Relaxed crystal structures

Zn2GeO4 (R-3), relaxed in r2SCAN:
{"group": "R-3", "cell": {"a": 14.247, "c": 9.516}, "sites": [["Zn", "18f", 0.0217, 0.2118, 0.0843], ["Zn", "18f", 0.0245, 0.2153, 0.4171], ["Ge", "18f", 0.2144, 0.1946, 0.2502], ["O", "18f", 0.1016, 0.2141, 0.2501], ["O", "18f", 0.3279, 0.3252, 0.2514], ["O", "18f", 0.2107, 0.1228, 0.4024], ["O", "18f", 0.2088, 0.1245, 0.0963]]}

HgAl2O4 (Fd-3m), relaxed in r2SCAN:
{"group": "Fd-3m", "origin": 2, "cell": {"a": 8.46}, "sites": [["Hg", "8a", 0.125, 0.125, 0.125], ["Al", "16d", 0.5, 0.5, 0.5], ["O", "32e", 0.2722, 0.2722, 0.2722]]}

Cd2SiO4 (Fd-3m), relaxed in r2SCAN:
{"group": "Fd-3m", "origin": 2, "cell": {"a": 8.693}, "sites": [["Si", "8a", 0.125, 0.125, 0.125], ["Cd", "16d", 0.5, 0.5, 0.5], ["O", "32e", 0.2352, 0.2352, 0.2352]]}

MgIn2O4 (P4122), relaxed in HSEsol:
{"group": "P4_122", "cell": {"a": 6.222, "c": 8.806}, "sites": [["In", "4a", 0, 0.2624, 0], ["In", "4c", 0.2513, 0.2513, 0.375], ["Mg", "4b", 0.5, 0.2629, 0], ["O", "8d", 0.0241, 0.2545, 0.7556], ["O", "8d", 0.2558, 0.4867, 0.986]]}

Zn2GeO4 (P4122), relaxed in r2SCAN:
{"group": "P4_122", "cell": {"a": 5.935, "c": 8.256}, "sites": [["Zn", "4a", 0, 0.2427, 0], ["Zn", "4c", 0.2513, 0.2513, 0.375], ["Ge", "4b", 0.5, 0.2476, 0], ["O", "8d", 0.0326, 0.271, 0.7466], ["O", "8d", 0.2707, 0.4816, 0.9805]]}

MgIn2O4 (R3m), relaxed in r2SCAN:
{"group": "R3m", "cell": {"a": 3.488, "c": 25.866}, "sites": [["In", "3a", 0, 0, 0], ["In", "3a", 0, 0, 0.7899], ["Mg", "3a", 0, 0, 0.2208], ["O", "3a", 0, 0, 0.1328], ["O", "3a", 0, 0, 0.2983], ["O", "3a", 0, 0, 0.7085], ["O", "3a", 0, 0, 0.8749]]}
